Relaxed structures from a DFT study of Si at the Σ11 (113)[1-10] symmetric tilt grain boundary in bcc Mo

They can include metastable forms and reference structures, such as a clean host or a free molecule. Learned potentials proposed many of the starting structures, and made any amorphous part.

A bicrystal and its third vector (Mo167Si), relaxed in r2SCAN:
168
Lattice="6.6838 7.3892 0.0018 -6.6838 7.3892 0.0018 0.0002 0.0066 27.1159" pbc="T T T"
Mo -1.114 4.391 0.204
Mo 3.342 4.39 0.201
Mo -5.569 7.179 0.159
Mo -1.115 7.179 0.161
Mo 3.342 7.175 0.159
Mo 1.114 11.78 0.204
Mo -1.115 1.75 0.406
Mo -3.342 9.141 0.406
Mo 1.115 9.139 0.409
Mo -3.342 6.429 1.463
Mo 1.113 6.429 1.466
Mo 5.571 6.429 1.464
Mo -3.342 3.718 1.67
Mo 1.113 3.717 1.67
Mo -1.114 11.106 1.67
Mo -5.569 8.52 2.293
Mo -1.115 8.52 2.291
Mo 3.342 8.522 2.287
Mo -1.114 5.722 2.753
Mo 3.342 5.721 2.752
Mo 1.114 13.111 2.753
Mo -1.113 3.083 3.087
Mo -3.342 10.471 3.091
Mo 1.113 10.472 3.089
Mo -3.342 7.797 3.666
Mo 1.113 7.799 3.659
Mo 5.57 7.799 3.659
Mo -3.342 5.056 4.143
Mo 1.115 5.056 4.148
Mo -1.115 12.445 4.148
Mo 1.115 2.416 4.577
Mo -1.115 9.805 4.577
Mo 3.342 9.804 4.576
Mo -5.57 7.098 5.078
Mo -1.114 7.098 5.08
Mo 3.342 7.1 5.075
Mo -1.114 4.415 5.555
Mo 3.342 4.414 5.553
Mo 1.114 11.804 5.555
Mo -1.113 1.749 5.998
Mo -3.342 9.137 6.003
Mo 1.113 9.138 5.999
Mo -3.342 6.442 6.494
Mo 1.114 6.442 6.487
Mo 5.569 6.442 6.485
Mo -3.342 3.755 6.969
Mo 1.115 3.751 6.975
Mo -1.116 11.14 6.975
Mo -5.569 8.456 7.456
Mo -1.115 8.456 7.455
Mo 3.342 8.455 7.452
Mo -1.117 5.757 7.944
Mo 3.342 5.756 7.937
Mo 1.117 13.146 7.944
Mo -1.116 3.087 8.39
Mo -3.342 10.472 8.409
Mo 1.116 10.477 8.392
Mo -3.342 7.799 8.858
Mo 1.11 7.804 8.851
Mo 5.574 7.804 8.85
Mo -3.342 5.083 9.363
Mo 1.113 5.081 9.358
Mo -1.113 12.471 9.357
Mo 1.115 2.455 9.816
Mo -1.115 9.844 9.816
Mo 3.342 9.854 9.799
Mo -5.561 7.085 10.259
Mo -1.123 7.085 10.261
Mo 3.342 7.093 10.256
Mo -1.116 4.432 10.886
Mo 3.342 4.423 10.889
Mo 1.115 11.821 10.885
Mo -1.108 1.779 11.18
Mo -3.342 9.148 11.22
Mo 1.108 9.168 11.182
Mo 1.122 6.364 11.598
Mo 5.562 6.364 11.596
Mo -3.342 6.377 11.67
Mo -3.342 3.785 12.288
Mo 1.109 3.788 12.305
Mo -1.109 11.178 12.305
Mo -5.549 8.419 12.462
Mo -1.134 8.419 12.46
Mo 3.342 8.444 12.452
Mo 1.111 7.635 13.72
Mo 5.573 7.635 13.72
Si -3.342 7.777 13.733
Mo -1.113 3.034 13.754
Mo -3.342 10.407 13.759
Mo 1.114 10.424 13.756
Mo 3.342 5.654 13.888
Mo -1.258 5.731 13.957
Mo 1.258 13.121 13.962
Mo -5.556 8.37 15.016
Mo -1.127 8.37 15.014
Mo 3.342 8.385 15.018
Mo 1.106 3.721 15.21
Mo -1.105 11.11 15.21
Mo 3.343 11.07 15.226
Mo -3.341 6.294 15.759
Mo 1.112 6.288 15.838
Mo 5.573 6.288 15.836
Mo -1.108 1.693 16.303
Mo -3.341 9.063 16.263
Mo 1.109 9.082 16.305
Mo -1.118 4.338 16.631
Mo 3.342 4.341 16.625
Mo 1.119 11.728 16.632
Mo -5.564 7.001 17.2
Mo -1.119 7.001 17.202
Mo 3.342 7.006 17.202
Mo 1.114 2.365 17.682
Mo -1.113 9.755 17.682
Mo 3.342 9.755 17.702
Mo -3.341 4.994 18.12
Mo 1.112 4.999 18.12
Mo -1.112 12.388 18.12
Mo -3.342 7.708 18.618
Mo 1.109 7.709 18.621
Mo 5.576 7.709 18.621
Mo -1.116 3.002 19.093
Mo -3.342 10.387 19.079
Mo 1.117 10.392 19.095
Mo -1.117 5.671 19.537
Mo 3.342 5.671 19.538
Mo 1.118 13.06 19.537
Mo -5.568 8.364 20.027
Mo -1.115 8.364 20.025
Mo 3.342 8.363 20.03
Mo 1.116 3.666 20.511
Mo -1.116 11.055 20.511
Mo 3.342 11.059 20.521
Mo -3.342 6.349 20.984
Mo 1.113 6.35 20.993
Mo 5.571 6.35 20.991
Mo -1.113 1.662 21.478
Mo -3.342 9.052 21.481
Mo 1.114 9.051 21.48
Mo -1.114 4.33 21.933
Mo 3.342 4.328 21.929
Mo 1.114 11.719 21.933
Mo -5.569 7.003 22.39
Mo -1.114 7.003 22.391
Mo 3.342 7.004 22.392
Mo 1.116 2.335 22.9
Mo -1.115 9.724 22.9
Mo 3.342 9.723 22.904
Mo -3.342 4.962 23.353
Mo 1.115 4.96 23.35
Mo -1.114 12.349 23.35
Mo -3.342 7.714 23.796
Mo 1.113 7.717 23.799
Mo 5.571 7.717 23.799
Mo -1.113 2.997 24.434
Mo -3.342 10.386 24.438
Mo 1.114 10.386 24.436
Mo -1.112 5.641 24.734
Mo 3.342 5.641 24.73
Mo 1.113 13.03 24.734
Mo -5.568 8.451 25.144
Mo -1.115 8.451 25.142
Mo 3.342 8.451 25.146
Mo 1.114 3.641 25.859
Mo -1.114 11.031 25.859
Mo 3.342 11.029 25.86
Mo -3.342 6.379 26.002
Mo 1.114 6.38 26.003
Mo 5.57 6.38 26.001
